Relaxed crystal structures

GaGeO3 (P-31m), relaxed in HSEsol:
{"group": "P-31m", "cell": {"a": 4.919, "c": 5.814}, "sites": [["Ga", "2c", "1/3", "2/3", 0], ["Ge", "2e", 0, 0, 0.2929], ["O", "6k", 0.3373, 0, 0.186]]}

Ba2WO5 (Pnma), relaxed in HSE06:
{"group": "Pnma", "cell": {"a": 7.452, "b": 5.734, "c": 11.501}, "sites": [["Ba", "4c", 0.0237, 0.25, 0.2134], ["Ba", "4c", 0.319, 0.25, 0.9153], ["W", "4c", 0.3213, 0.25, 0.5648], ["O", "4a", 0, 0, 0], ["O", "4c", 0.2291, 0.25, 0.4077], ["O", "4c", 0.4698, 0.25, 0.6943], ["O", "8d", 0.1775, 0.0113, 0.6122]]}
